Relaxed structures from a DFT study of interstitial H in amorphous In-Ga-Zn oxide (In:Ga:Zn = 1:4:1)

They can include metastable forms and reference structures, such as a clean host or a free molecule. Learned potentials proposed many of the starting structures, and made any amorphous part.

A periodic cell (Ga48HIn12O102Zn12, charge -1), relaxed in r2SCAN:
175
Lattice="12.821 0 0 0 12.821 0 0 0 12.821" pbc="T T T"
O 8.306 12.641 0.014
O 6.033 4.956 0.125
O 10.863 1.553 0.218
Ga 4.452 1.291 0.33
O 11.87 11.385 0.264
O 8.769 3.782 0.539
O 0.297 7.798 0.535
O 10.435 9 0.487
In 3.625 11.195 0.469
O 6.266 1.862 0.551
O 1.421 4.88 0.59
Ga 12.674 1.574 0.65
O 10.613 6.215 0.73
In 4.544 6.337 0.751
Zn 7.696 7.343 0.833
O 2.798 7.419 0.827
Ga 6.928 3.576 0.928
O 7.655 9.311 1.148
O 3.508 2.826 1.229
O 1.702 10.38 1.251
Ga 7.409 0.55 1.4
Ga 11.515 7.724 1.481
O 0.703 0.222 1.57
O 3.782 0.135 1.668
Ga 9.55 5.077 1.683
Ga 1.467 8.613 1.817
Ga 9.321 9.723 1.757
Zn 10.059 2.22 1.939
O 5.939 7.478 1.852
Ga 0.094 11.234 1.856
O 12.786 2.902 2.026
O 4.51 10.159 2.11
Ga 0.555 4.677 2.217
Ga 6.126 9.298 2.234
O 8.293 6.218 2.42
O 12.407 9.259 2.438
Zn 2.313 0.931 2.547
O 8.318 1.703 2.478
O 6.547 12.363 2.643
O 6.613 3.835 2.734
O 12.458 6.227 2.739
O 9.427 11.281 2.714
O 4.264 5.507 2.834
O 10.341 3.951 2.873
Zn 3.527 3.661 3.02
Zn 6.291 5.718 3.048
O 10.03 8.51 3.089
O 11.016 1.041 3.15
Ga 12.492 1.976 3.62
O 1.729 4.388 3.582
O 1.806 8.015 3.574
Zn 5.171 0.571 3.682
O 12.188 11.448 3.651
Ga 7.81 11.53 3.717
Ga 7.549 2.666 3.849
O 6.943 9.879 3.826
Ga 3.833 10.414 3.839
O 3.657 1.896 3.973
Ga 11.327 9.654 4.005
O 1.166 1.048 4.173
In 3.384 6.826 4.197
O 2.055 10.897 4.157
Ga 10.522 12.424 4.195
In 8.762 7.15 4.251
O 4.395 8.705 4.438
Ga 12.204 6.706 4.479
Ga 10.331 4.174 4.742
O 10.478 6.075 4.744
O 6.645 6.584 4.731
O 6.43 1.621 4.803
O 4.582 11.826 4.761
O 8.768 12.607 4.85
O 12.05 3.129 5.009
Ga 0.729 12.206 5.012
O 8.578 3.586 5.051
O 12.198 8.406 5.123
In 1.28 9.313 5.264
Zn 1.098 4.293 5.397
In 6.247 8.743 5.514
O 10.471 10.498 5.477
Ga 2.861 1.539 5.618
O 11.691 0.257 5.701
O 8.294 8.432 5.76
O 2.7 5.775 5.876
O 0.08 5.973 6.134
O 0.337 10.898 6.33
O 1.927 0.118 6.395
Zn 5.769 2.466 6.39
O 5.149 4.335 6.417
Ga 6.266 5.809 6.408
O 2.293 3.127 6.452
Ga 11.538 2.008 6.589
Ga 4.886 12.017 6.564
O 4.377 1.069 6.747
O 10.488 4.29 6.667
O 2.473 8.341 6.658
In 8.324 0.426 6.842
O 9.758 1.896 6.914
O 5.122 9.98 6.926
O 6.686 12.039 6.904
O 5.358 7.316 6.979
In 9.78 9.017 7.031
Ga 11.361 11.516 6.962
Ga 8.761 3.543 7.089
O 7.855 5.345 7.097
Ga 3.481 4.49 7.188
Ga 1.556 6.801 7.24
Ga 11.317 5.787 7.256
Ga 4.093 8.527 7.542
O 7.281 2.33 7.623
O 10.055 7.032 7.737
O 9.698 11.98 7.818
O 12.617 2.653 7.879
Ga 1.291 12.396 8.024
O 11.289 9.965 8.171
O 12.309 12.647 8.246
Zn 1.668 2.593 8.374
O 2.55 5.686 8.375
O 0.441 7.846 8.395
O 8.261 9.639 8.393
In 6.396 10.787 8.602
Ga 8.7 5.901 8.701
O 4.467 11.863 8.67
Zn 4.259 1.062 8.755
O 3.647 3.3 8.757
O 12.136 5.316 8.812
O 1.547 10.754 8.845
Ga 0.102 9.581 8.893
O 8.794 4.005 9.017
O 2.232 0.801 9.187
O 3.8 8.794 9.31
Ga 7.271 2.936 9.472
Ga 9.265 11.193 9.48
Ga 12.053 3.65 9.583
O 7.374 6.901 9.613
O 7.611 12.044 9.728
Ga 11.522 0.474 9.764
O 5.67 1.779 9.898
Zn 12.535 6.841 9.913
O 11 2.183 9.979
O 1.063 3.553 10.033
H 9.685 6.087 10.005
Ga 7.972 8.605 9.96
In 3.246 10.817 10.041
Ga 2.145 5.035 10.062
O 6.149 4.337 10.212
O 6.375 9.471 10.301
Ga 4.558 3.293 10.419
O 10.378 12.16 10.624
O 9.36 9.628 10.688
Ga 4.873 8.564 10.829
O 12.54 9.912 10.778
O 8.055 2.074 10.923
O 1.387 6.486 10.877
O 0.085 0.266 10.977
Ga 1.87 0.977 11.07
O 11.263 7.463 11.137
Ga 6.672 5.837 11.214
In 6.857 0.362 11.265
O 11.052 4.46 11.315
O 3.399 4.544 11.386
O 3.529 1.952 11.55
Ga 10.946 9.203 11.54
In 9.808 2.85 11.592
O 5.261 7.018 11.642
O 2.192 11.927 11.649
Ga 10.148 6.072 11.654
O 3.881 9.8 11.748
Ga 0.319 11.411 11.718
O 8.27 6.441 12.079
O 5.104 12.541 12.233
O 1.145 2.178 12.349
Ga 2.469 3.442 12.65
Zn 10.216 12.467 12.565
Ga 1.452 6.589 12.664

A periodic cell (Ga48HIn12O102Zn12, charge -1), relaxed in HSE06:
175
Lattice="12.821 0 0 0 12.821 0 0 0 12.821" pbc="T T T"
O 8.304 12.663 0.024
O 6.026 4.98 0.142
O 10.864 1.566 0.221
Ga 4.455 1.286 0.323
O 11.883 11.397 0.259
O 8.756 3.793 0.545
O 0.308 7.777 0.544
O 10.445 9.018 0.479
In 3.627 11.19 0.46
O 6.257 1.882 0.567
O 1.424 4.866 0.598
Ga 12.674 1.58 0.652
O 10.595 6.234 0.743
In 4.556 6.365 0.762
Zn 7.703 7.341 0.84
O 2.802 7.407 0.816
Ga 6.919 3.593 0.936
O 3.507 2.822 1.226
O 7.669 9.31 1.157
O 1.709 10.377 1.256
Ga 7.4 0.573 1.401
Ga 11.518 7.732 1.47
O 3.756 0.126 1.628
O 0.692 0.231 1.578
Ga 9.544 5.079 1.687
Ga 1.467 8.612 1.813
Ga 9.333 9.719 1.76
Ga 0.102 11.239 1.846
O 5.942 7.493 1.855
Zn 10.062 2.218 1.955
O 12.769 2.899 2.032
O 4.522 10.17 2.109
Ga 0.557 4.665 2.223
Ga 6.136 9.309 2.231
O 8.297 6.227 2.431
O 12.409 9.254 2.424
Zn 2.315 0.924 2.548
O 8.312 1.718 2.482
O 6.615 3.852 2.741
O 9.43 11.271 2.721
O 6.556 12.385 2.653
O 4.261 5.528 2.847
O 12.472 6.212 2.751
O 10.33 3.956 2.877
Zn 3.528 3.664 3.012
Zn 6.29 5.732 3.059
O 10.042 8.511 3.086
O 11.012 1.028 3.159
Ga 12.488 1.961 3.621
O 1.727 4.356 3.581
O 1.832 8.03 3.565
O 12.198 11.437 3.644
Zn 5.189 0.577 3.722
Ga 7.814 11.531 3.708
O 6.931 9.893 3.826
Ga 3.849 10.414 3.84
Ga 7.55 2.684 3.85
O 3.649 1.88 3.976
Ga 11.342 9.649 3.998
O 1.158 1.037 4.176
In 3.387 6.84 4.203
O 2.075 10.894 4.174
Ga 10.524 12.408 4.199
In 8.774 7.155 4.25
O 4.402 8.706 4.448
Ga 12.198 6.703 4.478
Ga 10.328 4.173 4.743
O 10.475 6.075 4.74
O 6.663 6.587 4.743
O 6.433 1.65 4.811
O 4.592 11.82 4.775
O 8.771 12.585 4.858
O 12.035 3.114 5.006
Ga 0.734 12.2 5.011
O 8.582 3.585 5.056
O 12.229 8.406 5.099
In 1.294 9.314 5.259
Zn 1.109 4.303 5.396
In 6.256 8.742 5.51
O 10.487 10.488 5.472
Ga 2.861 1.536 5.624
O 11.685 0.245 5.702
O 8.302 8.454 5.733
O 2.697 5.787 5.87
O 0.075 5.976 6.136
O 0.345 10.895 6.321
O 1.917 0.127 6.4
Zn 5.774 2.47 6.412
O 5.144 4.346 6.432
Ga 6.266 5.813 6.413
O 2.296 3.128 6.453
Ga 11.531 2 6.575
Ga 4.897 12.018 6.572
O 10.482 4.294 6.663
O 2.471 8.347 6.663
In 8.34 0.42 6.838
O 4.375 1.066 6.752
O 9.755 1.895 6.913
O 5.146 9.982 6.926
O 6.685 12.07 6.94
O 5.362 7.326 6.97
In 9.767 9.023 7.029
Ga 11.366 11.505 6.957
Ga 8.761 3.544 7.094
O 7.844 5.34 7.108
Ga 3.475 4.493 7.189
Ga 1.552 6.808 7.242
Ga 11.307 5.789 7.253
Ga 4.101 8.537 7.532
O 7.291 2.33 7.633
O 10.043 7.036 7.705
O 9.697 11.969 7.817
O 12.604 2.63 7.875
Ga 1.283 12.393 8.023
O 11.294 9.951 8.145
O 12.304 12.635 8.249
Zn 1.663 2.586 8.371
O 2.534 5.679 8.367
O 0.445 7.84 8.411
O 8.252 9.64 8.38
In 6.398 10.795 8.608
Ga 8.696 5.901 8.703
O 4.46 11.845 8.671
Zn 4.257 1.044 8.764
O 3.64 3.311 8.76
O 12.108 5.308 8.812
O 1.536 10.752 8.844
Ga 0.095 9.574 8.888
O 8.787 4.01 9.016
O 2.227 0.796 9.186
O 3.806 8.795 9.3
Ga 7.273 2.938 9.478
Ga 9.262 11.198 9.483
Ga 12.046 3.635 9.555
O 7.372 6.9 9.616
Ga 11.523 0.478 9.761
O 7.607 12.026 9.751
O 5.668 1.78 9.897
Zn 12.537 6.818 9.924
Ga 7.965 8.606 9.939
O 11.001 2.183 9.994
O 1.048 3.552 10.016
H 9.696 6.133 9.981
In 3.233 10.802 10.028
Ga 2.144 5.018 10.054
O 6.15 4.328 10.236
O 6.372 9.466 10.283
Ga 4.556 3.285 10.413
O 10.377 12.165 10.619
O 9.362 9.618 10.662
Ga 4.875 8.568 10.82
O 12.524 9.91 10.769
O 8.06 2.071 10.921
O 1.386 6.456 10.886
O 0.088 0.26 10.964
Ga 1.871 0.963 11.072
O 11.258 7.453 11.143
Ga 6.663 5.842 11.218
In 6.869 0.362 11.269
O 11.009 4.468 11.32
O 3.388 4.518 11.375
O 3.528 1.935 11.548
Ga 10.936 9.191 11.526
In 9.802 2.852 11.599
O 5.259 7.028 11.643
O 2.183 11.911 11.633
Ga 10.132 6.075 11.663
O 3.894 9.817 11.732
Ga 0.309 11.409 11.701
O 8.263 6.438 12.077
O 5.134 12.547 12.241
O 1.146 2.168 12.345
Zn 10.218 12.484 12.559
Ga 2.469 3.43 12.65
Ga 1.458 6.569 12.669

A periodic cell (Ga48HIn12O102Zn12, charge -1), relaxed in r2SCAN:
175
Lattice="12.821 0 0 0 12.821 0 0 0 12.821" pbc="T T T"
O 8.281 12.622 0.018
O 10.834 1.621 0.152
O 6.185 5.077 0.154
O 11.816 11.368 0.219
Ga 4.473 1.315 0.284
In 3.594 11.224 0.45
O 6.296 1.875 0.526
O 0.272 7.775 0.507
O 10.43 8.947 0.536
Ga 12.63 1.649 0.561
O 1.445 4.88 0.584
O 8.767 3.78 0.653
O 10.571 6.207 0.744
In 4.557 6.363 0.742
O 2.801 7.454 0.806
Ga 6.927 3.583 0.947
Zn 7.651 7.452 0.91
O 3.691 2.945 1.149
O 7.643 9.421 1.214
O 1.661 10.408 1.262
Ga 7.391 0.531 1.402
Ga 11.519 7.693 1.518
O 3.706 0.184 1.587
O 0.577 0.252 1.554
Zn 10.006 2.244 1.839
Ga 9.537 5.086 1.763
Ga 1.429 8.641 1.81
Ga 9.338 9.756 1.779
Ga 0.029 11.258 1.813
O 5.891 7.561 1.856
O 12.81 2.927 1.996
O 4.481 10.218 2.131
Ga 0.59 4.679 2.226
Ga 6.104 9.379 2.269
O 8.266 6.264 2.427
Zn 2.226 0.821 2.525
O 8.314 1.649 2.501
O 12.388 9.214 2.454
O 9.418 11.318 2.735
O 6.523 12.353 2.664
O 6.607 3.821 2.762
O 4.271 5.512 2.794
O 12.464 6.212 2.766
O 10.378 3.944 2.883
Zn 3.557 3.624 2.987
Zn 6.287 5.717 3.016
O 10.969 1.095 3.127
O 9.988 8.544 3.147
Ga 12.479 1.975 3.559
O 1.78 4.396 3.578
O 1.821 8.033 3.55
O 12.13 11.423 3.636
Zn 5.183 0.558 3.731
Ga 7.801 11.54 3.747
O 3.659 1.848 3.94
Ga 7.552 2.625 3.855
O 6.943 9.884 3.885
Ga 3.803 10.424 3.861
O 1.136 1.025 4.14
Ga 11.318 9.632 4.053
Ga 10.499 12.463 4.131
In 3.374 6.816 4.163
O 2.029 10.916 4.165
In 8.737 7.181 4.28
Ga 12.177 6.671 4.519
O 4.354 8.718 4.475
Ga 10.361 4.149 4.734
O 10.442 6.064 4.737
O 6.586 6.636 4.677
O 6.443 1.599 4.844
O 4.578 11.808 4.807
O 8.782 12.584 4.886
O 12.084 3.103 5
O 8.636 3.491 5.042
Ga 0.683 12.211 5.014
O 12.231 8.373 5.138
In 1.292 9.307 5.261
Zn 1.095 4.245 5.378
In 6.22 8.739 5.537
Ga 2.904 1.491 5.597
O 10.451 10.39 5.556
O 11.676 0.212 5.672
O 2.684 5.793 5.867
O 8.248 8.328 5.896
O 0.058 5.921 6.183
O 5.126 4.307 6.3
Ga 6.201 5.793 6.306
O 0.332 10.893 6.336
O 1.887 0.139 6.39
Zn 5.777 2.449 6.43
O 2.352 3.11 6.391
Ga 11.575 1.943 6.575
Ga 4.922 11.968 6.611
O 10.505 4.253 6.653
O 2.423 8.35 6.715
O 4.398 1.024 6.759
In 8.346 0.377 6.885
O 7.817 5.29 6.903
O 6.721 11.968 6.945
O 9.8 1.841 6.956
Ga 8.794 3.479 7.045
O 5.317 7.266 6.988
O 5.133 9.936 6.972
Ga 11.338 11.454 6.973
Ga 3.496 4.492 7.145
In 9.746 8.976 7.13
Ga 1.537 6.781 7.253
Ga 11.352 5.677 7.357
O 7.32 2.338 7.643
Ga 4.07 8.496 7.559
O 12.737 2.575 7.811
O 9.681 11.897 7.843
O 10.069 6.926 7.87
Ga 1.242 12.353 8.003
O 11.303 9.904 8.201
O 12.265 12.643 8.238
Zn 1.83 2.478 8.253
O 2.556 5.658 8.365
Ga 8.581 5.911 8.455
O 0.399 7.749 8.461
O 8.298 9.554 8.557
O 3.788 3.277 8.664
In 6.436 10.699 8.665
O 4.513 11.82 8.69
Zn 4.332 1.007 8.782
O 12.105 5.177 8.932
Ga 0.098 9.504 8.936
O 1.504 10.721 8.854
O 8.818 4.127 8.96
O 2.279 0.714 9.16
O 3.77 8.798 9.321
Ga 7.319 2.966 9.483
Ga 12.289 3.446 9.546
Ga 9.254 11.156 9.542
O 7.489 6.84 9.57
Ga 11.45 0.534 9.738
O 10.908 2.254 9.838
O 7.606 12.03 9.755
O 5.739 1.782 9.896
O 1.303 3.381 9.928
Ga 2.166 5.002 10.043
Zn 12.414 6.769 9.973
In 3.215 10.837 10.033
O 6.179 4.352 10.225
Ga 8.018 8.524 10.23
Ga 4.589 3.292 10.376
O 6.379 9.382 10.367
O 10.391 12.17 10.613
Ga 4.821 8.568 10.849
O 9.343 9.698 10.843
O 12.533 9.843 10.818
O 0.058 0.339 10.937
O 8.168 2.154 10.907
O 1.265 6.35 10.9
Ga 1.883 0.999 11.029
O 10.956 7.389 11
Ga 6.647 5.896 11.19
In 6.917 0.429 11.268
In 9.822 3.335 11.423
O 3.435 4.562 11.355
O 3.579 1.966 11.482
O 11.958 3.825 11.518
O 5.14 6.96 11.569
Ga 10.932 9.154 11.588
O 2.14 11.935 11.62
Ga 9.834 6.067 11.742
Ga 0.245 11.453 11.66
O 3.84 9.817 11.751
H 12.298 4.621 11.938
O 8.101 7.019 11.944
O 5.131 12.557 12.227
O 1.284 2.11 12.427
Zn 10.19 12.597 12.515
Ga 2.534 3.455 12.634
Ga 1.484 6.596 12.667

A periodic cell (Ga48HIn12O102Zn12, charge -1), relaxed in HSE06:
175
Lattice="12.821 0 0 0 12.821 0 0 0 12.821" pbc="T T T"
O 8.281 12.652 0.03
O 10.833 1.641 0.16
O 6.051 5.022 0.193
O 11.839 11.407 0.232
Ga 4.467 1.288 0.277
In 3.59 11.202 0.446
O 0.272 7.759 0.502
O 10.431 8.956 0.512
Ga 12.631 1.679 0.555
O 6.27 1.878 0.56
O 1.457 4.87 0.588
O 8.704 3.797 0.687
O 10.563 6.199 0.782
In 4.545 6.403 0.775
O 2.789 7.455 0.802
Zn 7.648 7.436 0.944
Ga 6.879 3.587 0.993
O 3.623 2.884 1.177
O 7.648 9.402 1.219
O 1.651 10.406 1.283
Ga 7.383 0.554 1.409
O 3.683 0.15 1.546
Ga 11.516 7.684 1.498
O 0.593 0.307 1.568
Ga 9.507 5.079 1.779
Ga 1.395 8.64 1.821
Ga 9.345 9.743 1.772
Ga 0.061 11.327 1.804
Zn 10 2.244 1.858
O 5.888 7.567 1.88
O 12.791 2.937 1.997
O 4.487 10.219 2.134
Ga 0.606 4.67 2.231
Ga 6.109 9.382 2.272
Zn 2.263 0.89 2.514
O 8.301 1.668 2.517
O 8.252 6.246 2.473
O 12.37 9.155 2.456
O 9.425 11.304 2.724
O 6.537 12.369 2.675
O 6.552 3.814 2.806
O 4.254 5.544 2.822
O 12.494 6.195 2.777
O 10.363 3.942 2.889
Zn 3.571 3.639 2.991
O 10.977 1.075 3.123
Zn 6.269 5.72 3.053
O 9.97 8.547 3.146
Ga 12.484 1.962 3.551
O 1.778 4.352 3.582
O 1.836 8.05 3.556
O 12.151 11.406 3.61
Ga 7.815 11.533 3.728
Zn 5.217 0.565 3.779
O 3.67 1.837 3.945
Ga 7.549 2.644 3.873
O 6.932 9.897 3.885
Ga 3.813 10.426 3.864
Ga 11.326 9.619 4.03
O 1.144 1.027 4.144
Ga 10.514 12.442 4.124
In 3.377 6.844 4.186
O 2.045 10.908 4.188
In 8.745 7.174 4.287
Ga 12.185 6.677 4.511
O 4.362 8.727 4.492
Ga 10.359 4.154 4.733
O 10.453 6.071 4.728
O 6.586 6.648 4.704
O 4.58 11.809 4.813
O 6.471 1.609 4.882
O 8.795 12.558 4.878
O 12.073 3.092 4.99
O 8.624 3.532 5.045
Ga 0.704 12.209 5.01
O 12.24 8.377 5.131
In 1.292 9.31 5.265
Zn 1.096 4.246 5.379
In 6.231 8.747 5.54
O 10.474 10.399 5.532
Ga 2.898 1.495 5.596
O 11.684 0.204 5.659
O 2.689 5.808 5.869
O 8.262 8.351 5.865
O 0.064 5.93 6.179
O 5.128 4.328 6.327
Ga 6.199 5.813 6.33
O 0.341 10.898 6.329
O 1.89 0.143 6.394
O 2.355 3.115 6.392
Zn 5.779 2.463 6.46
Ga 11.573 1.941 6.552
O 10.501 4.272 6.644
Ga 4.916 11.988 6.608
O 2.425 8.359 6.718
In 8.355 0.394 6.847
O 4.389 1.035 6.761
O 9.794 1.857 6.905
O 7.809 5.311 6.931
Ga 8.795 3.497 7.044
O 5.336 7.298 7.006
O 5.148 9.959 6.967
Ga 11.347 11.465 6.957
O 6.706 12.036 6.971
In 9.763 8.987 7.086
Ga 3.493 4.496 7.151
Ga 11.357 5.687 7.345
Ga 1.543 6.789 7.256
Ga 4.078 8.523 7.553
O 7.333 2.354 7.654
O 12.724 2.56 7.797
O 10.075 6.943 7.842
O 9.692 11.937 7.832
Ga 1.242 12.349 8.002
Zn 1.822 2.472 8.245
O 11.299 9.908 8.168
O 12.268 12.635 8.231
O 2.557 5.664 8.362
Ga 8.607 5.916 8.464
O 0.397 7.75 8.468
O 8.285 9.615 8.457
O 3.794 3.284 8.668
In 6.42 10.762 8.654
O 4.488 11.818 8.691
Zn 4.324 1.011 8.791
O 12.084 5.172 8.922
Ga 0.081 9.503 8.927
O 1.489 10.718 8.861
O 8.824 4.133 8.953
O 2.271 0.712 9.161
O 3.766 8.796 9.317
Ga 7.331 2.974 9.491
Ga 12.285 3.442 9.53
Ga 9.261 11.191 9.516
O 7.577 6.852 9.625
Ga 11.457 0.53 9.727
O 10.91 2.243 9.828
O 7.608 12.019 9.784
O 5.742 1.791 9.898
O 1.298 3.394 9.889
Ga 2.17 4.995 10.036
Zn 12.418 6.747 9.977
Ga 8.011 8.585 10.044
In 3.203 10.819 10.027
O 6.191 4.354 10.249
O 6.37 9.382 10.284
Ga 4.594 3.291 10.376
O 10.397 12.167 10.611
Ga 4.836 8.566 10.831
O 9.342 9.663 10.754
O 12.491 9.827 10.806
O 0.061 0.316 10.916
O 8.177 2.149 10.903
O 1.269 6.333 10.906
Ga 1.882 0.97 11.03
O 10.935 7.33 11.008
In 6.925 0.438 11.275
O 3.428 4.538 11.344
Ga 6.637 5.853 11.274
In 9.839 3.323 11.42
O 3.578 1.949 11.485
O 11.995 3.787 11.496
O 5.173 6.988 11.602
Ga 10.895 9.097 11.551
Ga 0.219 11.435 11.64
O 2.125 11.902 11.607
O 3.876 9.831 11.734
Ga 9.844 5.992 11.779
H 12.358 4.565 11.919
O 8.103 6.77 12.073
O 5.156 12.556 12.218
O 1.273 2.108 12.393
Zn 10.192 12.62 12.512
Ga 2.535 3.436 12.628
Ga 1.482 6.582 12.67

A periodic cell (Ga48HIn12O102Zn12, charge -1), relaxed in r2SCAN:
175
Lattice="12.821 0 0 0 12.821 0 0 0 12.821" pbc="T T T"
O 8.332 12.647 0.018
O 10.871 1.581 0.193
O 11.889 11.373 0.234
Ga 4.475 1.232 0.326
O 6.049 5.042 0.253
O 8.727 3.83 0.491
O 0.269 7.803 0.496
O 10.421 8.954 0.49
In 3.645 11.154 0.466
Ga 12.702 1.622 0.574
O 6.256 1.872 0.551
O 1.47 4.894 0.61
O 10.596 6.184 0.748
In 4.495 6.421 0.898
Zn 7.638 7.422 0.86
O 2.74 7.464 0.874
Ga 6.914 3.571 0.959
O 7.65 9.377 1.188
O 3.451 2.764 1.263
O 1.721 10.382 1.253
O 0.778 0.284 1.441
Ga 7.403 0.538 1.389
Ga 11.527 7.715 1.506
O 3.794 0.098 1.655
Ga 9.513 5.052 1.717
Ga 1.438 8.619 1.84
Ga 9.338 9.752 1.754
Ga 0.174 11.325 1.8
O 5.938 7.536 1.924
Zn 10.086 2.157 1.973
O 12.748 2.926 1.971
O 4.538 10.176 2.143
Ga 0.591 4.672 2.228
Ga 6.161 9.355 2.319
O 8.302 1.738 2.429
O 8.301 6.267 2.392
O 12.425 9.197 2.429
Zn 2.365 1.021 2.488
O 12.522 6.231 2.734
O 9.447 11.335 2.665
O 6.573 12.351 2.652
O 6.636 3.841 2.769
O 10.292 3.904 2.868
O 4.271 5.524 2.896
Zn 6.339 5.732 3.029
O 11.078 0.969 3.1
Zn 3.556 3.666 3.056
O 10.048 8.54 3.077
Ga 12.517 1.971 3.572
O 1.72 4.264 3.59
O 1.877 8.05 3.598
O 12.358 11.456 3.564
Zn 5.215 0.549 3.71
Ga 7.869 11.57 3.739
Ga 7.579 2.646 3.865
O 7.062 9.886 3.889
Ga 3.88 10.416 3.877
O 3.725 1.883 3.968
Ga 11.394 9.653 3.975
O 1.209 1.068 4.108
In 8.822 7.218 4.249
O 2.129 10.906 4.219
Ga 10.566 12.357 4.183
In 3.467 6.905 4.278
Ga 12.25 6.703 4.49
O 4.518 8.734 4.467
O 10.511 6.055 4.607
Ga 10.349 4.179 4.746
O 6.712 6.61 4.692
O 6.467 1.606 4.825
O 4.665 11.806 4.798
O 8.792 12.726 4.816
O 12.005 3.106 4.966
Ga 0.748 12.22 4.97
O 8.61 3.55 5.079
O 12.248 8.418 5.103
O 10.539 10.697 5.248
In 1.31 9.329 5.282
Zn 1.115 4.287 5.411
O 11.753 0.242 5.641
Ga 2.91 1.514 5.593
In 6.39 8.754 5.582
O 2.744 5.759 5.863
O 8.427 8.347 5.908
O 0.122 5.94 6.12
Ga 6.239 5.772 6.284
O 0.352 10.915 6.347
O 1.913 0.146 6.37
Zn 5.797 2.424 6.417
O 2.355 3.115 6.418
O 5.166 4.288 6.357
Ga 11.55 1.903 6.471
Ga 4.964 11.972 6.601
O 4.409 1.026 6.75
O 10.466 4.402 6.678
O 2.503 8.317 6.655
In 8.377 0.412 6.844
O 5.355 7.261 6.907
Ga 11.303 11.373 6.917
O 6.753 12.003 6.941
O 9.816 1.918 7.016
O 5.204 9.919 6.956
Ga 8.806 3.57 7.1
O 7.816 5.349 7.052
Ga 3.518 4.482 7.166
Ga 11.181 6.019 7.22
Ga 1.565 6.779 7.224
In 9.877 8.315 7.47
Ga 4.135 8.477 7.538
O 7.33 2.36 7.644
O 12.726 2.547 7.68
O 9.729 11.959 7.806
Ga 1.237 12.326 7.953
O 11.281 9.848 8.133
O 12.269 12.609 8.229
Zn 1.812 2.495 8.29
O 2.586 5.673 8.358
O 8.332 9.548 8.444
O 0.486 7.784 8.455
In 6.483 10.652 8.617
Zn 4.279 0.941 8.745
O 3.724 3.261 8.721
O 4.514 11.775 8.653
O 11.895 5.307 8.81
Ga 8.059 5.821 8.806
O 1.547 10.711 8.819
Ga 0.106 9.534 8.883
Ga 12.172 3.545 9.143
O 8.689 4.091 9.106
O 2.24 0.732 9.156
O 9.265 7.126 9.294
O 3.852 8.758 9.303
Ga 9.299 11.106 9.447
Ga 7.239 2.825 9.509
Ga 11.507 0.517 9.727
O 6.737 6.712 9.684
O 7.641 11.972 9.702
O 1.085 3.554 9.822
O 5.678 1.646 9.884
Zn 12.495 6.753 9.928
O 11.102 2.305 10.002
Ga 2.178 5.008 10.035
Ga 8.068 8.413 10.037
In 3.249 10.767 10.009
H 9.883 4.662 10.167
Ga 4.534 3.154 10.423
O 6.14 4.13 10.427
O 6.475 9.354 10.365
O 10.353 12.223 10.581
O 8.129 1.921 10.844
Ga 4.919 8.523 10.831
O 9.389 9.681 10.763
O 12.563 9.903 10.763
O 1.335 6.386 10.891
O 0.07 0.283 10.96
Ga 1.866 0.954 11.036
O 10.306 4.731 11.063
O 11.243 7.471 11.148
In 6.89 0.236 11.244
Ga 6.405 5.796 11.3
O 3.387 4.452 11.351
O 3.537 1.868 11.56
In 9.772 2.772 11.634
Ga 10.976 9.244 11.557
O 2.193 11.911 11.615
O 3.919 9.799 11.721
Ga 0.329 11.418 11.671
Ga 9.944 6.394 11.808
O 5.018 6.984 11.754
O 8.129 6.789 11.944
O 1.112 2.269 12.221
O 5.165 12.488 12.27
Zn 10.227 12.431 12.527
Ga 2.476 3.438 12.668
Ga 1.45 6.604 12.667
